Relaxed structures: Fm-3m TiN(100) on P63mc CdS(10-10)

10 cells of TiN(100) on 3 of CdS(10-10), with [001] along [1-210]; the film is strained by −2.0% and −4.2% in the plane and +1.2% along its normal. The learned potential PET-MAD placed the film on the substrate, for up to three pairs of terminations. DFT then relaxed up to 6 Å on each side of the interface, with the rest of the substrate held and the rest of the film rigid, and the same atoms of each slab alone.

The interface (36 Cd, 60 N, 36 S and 60 Ti atoms), relaxed in r2SCAN+rVV10:
192
Lattice="4.1492 0 0 0 20.2823 0 0 0 46.08" pbc="T T F"
S 2.075 4.019 6.707
S 2.075 10.78 6.707
S 2.075 17.541 6.707
Cd 2.078 6.305 7.459
Cd 2.078 13.066 7.459
Cd 2.078 19.826 7.459
Cd 0 3.365 7.947
Cd 0 10.125 7.947
Cd 0 16.886 7.947
S 0.002 0.775 8.096
S 0.002 7.536 8.096
S 0.002 14.296 8.096
S 0 4.176 10.412
S 0 10.937 10.412
S 0 17.698 10.412
Cd 0 6.713 10.515
Cd 0 13.474 10.515
Cd 0 20.235 10.515
S 2.075 0.842 11.639
Cd 2.075 3.383 11.639
S 2.075 7.603 11.639
Cd 2.075 10.144 11.639
S 2.075 14.364 11.639
Cd 2.075 16.905 11.639
Cd 2.075 0.003 14.035
S 2.075 4.223 14.035
Cd 2.075 6.763 14.035
S 2.075 10.984 14.035
Cd 2.075 13.524 14.035
S 2.075 17.744 14.035
S 0 0.842 15.232
Cd 0 3.383 15.232
S 0 7.603 15.232
Cd 0 10.144 15.232
S 0 14.364 15.232
Cd 0 16.905 15.232
Cd 0 0.003 17.628
S 0 4.223 17.628
Cd 0 6.763 17.628
S 0 10.984 17.628
Cd 0 13.524 17.628
S 0 17.744 17.628
S 2.075 0.842 18.826
Cd 2.075 3.383 18.826
S 2.075 7.603 18.826
Cd 2.075 10.144 18.826
S 2.075 14.364 18.826
Cd 2.075 16.905 18.826
Cd 2.075 0.003 21.221
S 2.075 4.223 21.221
Cd 2.075 6.763 21.221
S 2.075 10.984 21.221
Cd 2.075 13.524 21.221
S 2.075 17.744 21.221
Cd 0 3.263 22.297
S 0 7.622 22.373
Cd 0 10.169 22.386
S 0 0.753 22.455
S 0 14.384 22.456
Cd 0 16.953 22.472
S 0.001 4.156 24.652
Cd 0.001 6.693 24.684
S 0.002 10.811 24.792
Cd 0.001 13.344 24.795
S 0.001 17.88 24.911
Cd 0.001 0.262 24.967
Cd 2.075 16.699 25.79
S 2.075 1.224 26.047
Cd 2.075 3.812 25.962
Cd 2.076 9.766 25.967
S 2.076 14.212 26.009
S 2.076 6.927 26.083
N 2.077 4.038 28.424
Ti 2.077 1.946 28.628
N 0.002 1.999 28.615
N 0.002 6.092 28.602
Ti 2.077 6.145 28.561
N 2.077 12.154 28.635
N 0.002 14.185 28.636
Ti 2.077 14.176 28.625
N 2.077 16.23 28.551
N 0.002 18.243 28.614
Ti 0.002 4.048 28.701
Ti 0.002 8.128 28.744
N 2.077 8.128 28.745
N 0.002 10.143 28.652
Ti 2.077 10.142 28.744
N 2.077 20.233 28.725
Ti 0.002 12.153 28.752
Ti 0.002 16.213 28.752
Ti 2.077 18.25 28.781
Ti 0.002 20.254 28.775
N 2.077 2.023 30.726
N 0.002 4.045 30.692
N 2.077 6.066 30.716
N 2.077 14.183 30.742
N 0.003 16.21 30.744
Ti 0.002 2.026 30.791
Ti 2.077 4.045 30.773
Ti 0.002 6.068 30.794
N 0.002 8.101 30.758
Ti 2.077 8.092 30.818
Ti 0.002 10.135 30.848
N 2.077 10.134 30.783
N 0.002 12.159 30.758
Ti 2.077 12.166 30.821
Ti 0.002 14.184 30.812
Ti 2.077 16.195 30.816
Ti 0.003 18.237 30.841
N 2.077 18.235 30.764
N 0.002 20.27 30.771
Ti 2.077 20.278 30.849
Ti 0.002 4.047 32.844
N 0.002 2.017 32.945
Ti 2.077 2.017 32.869
N 2.077 4.042 32.918
N 0.003 6.068 32.943
Ti 2.077 6.067 32.882
Ti 0.003 8.092 32.893
Ti 2.077 10.12 32.907
Ti 0.003 12.156 32.888
Ti 2.077 14.182 32.882
Ti 0.003 16.212 32.878
N 2.077 16.208 32.946
Ti 2.077 18.241 32.892
Ti 0.002 20.268 32.892
N 2.077 8.095 32.963
N 0.002 10.123 32.967
N 2.077 12.156 32.959
N 0.002 14.184 32.952
N 0.002 18.239 32.963
N 2.077 20.272 32.97
N 2.078 2.012 35.045
N 0.003 4.04 35.045
N 2.078 6.069 35.045
N 0.003 8.097 35.045
N 2.078 10.125 35.045
N 0.003 12.153 35.045
N 2.078 14.182 35.045
N 0.003 16.21 35.045
N 2.078 18.238 35.045
N 0.003 20.266 35.045
Ti 0.002 2.013 35.077
Ti 2.077 4.042 35.077
Ti 0.002 6.07 35.077
Ti 2.077 8.098 35.077
Ti 0.002 10.126 35.077
Ti 2.077 12.154 35.077
Ti 0.002 14.183 35.077
Ti 2.077 16.211 35.077
Ti 0.002 18.239 35.077
Ti 2.077 20.267 35.077
N 0.001 2.01 37.197
Ti 2.074 2.011 37.175
N 2.075 4.039 37.197
Ti 4.148 4.039 37.175
N 0.001 6.067 37.197
Ti 2.074 6.067 37.175
N 2.075 8.095 37.197
Ti 4.148 8.095 37.175
N 0.001 10.123 37.197
Ti 2.074 10.124 37.175
N 2.075 12.152 37.197
Ti 4.148 12.152 37.175
N 0.001 14.18 37.197
Ti 2.074 14.18 37.175
N 2.075 16.208 37.197
Ti 4.148 16.208 37.175
N 0.001 18.236 37.197
Ti 2.074 18.237 37.175
N 2.075 20.265 37.197
Ti 4.148 20.265 37.175
Ti 0.002 2.011 39.208
Ti 2.076 4.039 39.208
Ti 0.002 6.067 39.208
Ti 2.076 8.095 39.208
Ti 0.002 10.124 39.208
Ti 2.076 12.152 39.208
Ti 0.002 14.18 39.208
Ti 2.076 16.209 39.208
Ti 0.002 18.237 39.208
Ti 2.076 20.265 39.208
N 2.077 2.012 39.426
N 0.002 4.041 39.426
N 2.077 6.069 39.426
N 0.002 8.097 39.426
N 2.077 10.125 39.426
N 0.002 12.153 39.426
N 2.077 14.182 39.426
N 0.002 16.21 39.426
N 2.077 18.238 39.426
N 0.002 20.267 39.426

The strained slab of Fm-3m TiN(100) alone (60 N and 60 Ti atoms), relaxed in r2SCAN+rVV10:
120
Lattice="4.1492 0 0 0 20.2823 0 0 0 24" pbc="T T F"
N 0.004 1.992 6.592
N 2.079 4.02 6.592
N 0.004 6.048 6.591
N 2.079 8.077 6.592
N 0.004 10.105 6.592
N 2.079 12.133 6.592
N 0.004 14.161 6.592
N 2.079 16.19 6.592
N 0.004 18.218 6.591
N 2.079 20.246 6.592
Ti 2.079 1.992 6.786
Ti 0.004 4.02 6.786
Ti 2.079 6.049 6.786
Ti 0.004 8.077 6.786
Ti 2.079 10.105 6.786
Ti 0.004 12.133 6.786
Ti 2.079 14.161 6.786
Ti 0.004 16.19 6.786
Ti 2.079 18.218 6.786
Ti 0.004 20.246 6.786
Ti 0.004 1.992 8.845
N 2.079 1.992 8.772
N 0.004 4.02 8.772
Ti 2.079 4.02 8.845
Ti 0.004 6.049 8.845
N 2.079 6.049 8.772
N 0.004 8.077 8.772
Ti 2.079 8.077 8.845
Ti 0.004 10.105 8.845
N 2.079 10.105 8.772
N 0.004 12.133 8.772
Ti 2.079 12.133 8.845
Ti 0.004 14.162 8.845
N 2.079 14.162 8.772
N 0.004 16.19 8.772
Ti 2.079 16.19 8.845
Ti 0.004 18.218 8.845
N 2.079 18.218 8.772
N 0.004 20.246 8.772
Ti 2.079 20.246 8.845
Ti 2.079 1.992 10.891
Ti 0.004 4.02 10.891
Ti 2.079 6.049 10.891
Ti 0.004 8.077 10.891
Ti 2.079 10.105 10.891
Ti 0.004 12.133 10.891
Ti 2.079 14.162 10.891
Ti 0.004 16.19 10.891
Ti 2.079 18.218 10.891
Ti 0.004 20.246 10.891
N 0.004 1.992 10.969
N 2.079 4.02 10.969
N 0.004 6.049 10.969
N 2.079 8.077 10.969
N 0.004 10.105 10.969
N 2.079 12.133 10.969
N 0.004 14.162 10.969
N 2.079 16.19 10.969
N 0.004 18.218 10.969
N 2.079 20.246 10.969
Ti 0.004 1.993 13.087
N 2.08 1.992 13.056
N 0.005 4.02 13.056
Ti 2.079 4.021 13.087
Ti 0.004 6.049 13.087
N 2.08 6.048 13.056
N 0.005 8.076 13.056
Ti 2.079 8.077 13.087
Ti 0.004 10.105 13.087
N 2.08 10.104 13.056
N 0.005 12.133 13.056
Ti 2.079 12.134 13.087
Ti 0.004 14.162 13.087
N 2.08 14.161 13.056
N 0.005 16.189 13.056
Ti 2.079 16.19 13.087
Ti 0.004 18.218 13.087
N 2.08 18.217 13.056
N 0.005 20.246 13.056
Ti 2.079 20.247 13.087
N 0.003 1.99 15.207
Ti 2.076 1.99 15.185
Ti 0.001 4.018 15.185
N 2.078 4.018 15.207
N 0.003 6.046 15.207
Ti 2.076 6.046 15.185
Ti 0.001 8.075 15.185
N 2.078 8.075 15.207
N 0.003 10.103 15.207
Ti 2.076 10.103 15.185
Ti 0.001 12.131 15.185
N 2.078 12.131 15.207
N 0.003 14.159 15.207
Ti 2.076 14.159 15.185
Ti 0.001 16.188 15.185
N 2.078 16.187 15.207
N 0.003 18.216 15.207
Ti 2.076 18.216 15.185
Ti 0.001 20.244 15.185
N 2.078 20.244 15.207
Ti 0.004 1.99 17.218
Ti 2.078 4.018 17.218
Ti 0.004 6.047 17.218
Ti 2.078 8.075 17.218
Ti 0.004 10.103 17.218
Ti 2.078 12.131 17.218
Ti 0.004 14.159 17.218
Ti 2.078 16.188 17.218
Ti 0.004 18.216 17.218
Ti 2.078 20.244 17.218
N 2.079 1.992 17.437
N 0.004 4.02 17.437
N 2.079 6.048 17.437
N 0.004 8.076 17.437
N 2.079 10.105 17.437
N 0.004 12.133 17.437
N 2.079 14.161 17.437
N 0.004 16.189 17.437
N 2.079 18.218 17.437
N 0.004 20.246 17.437
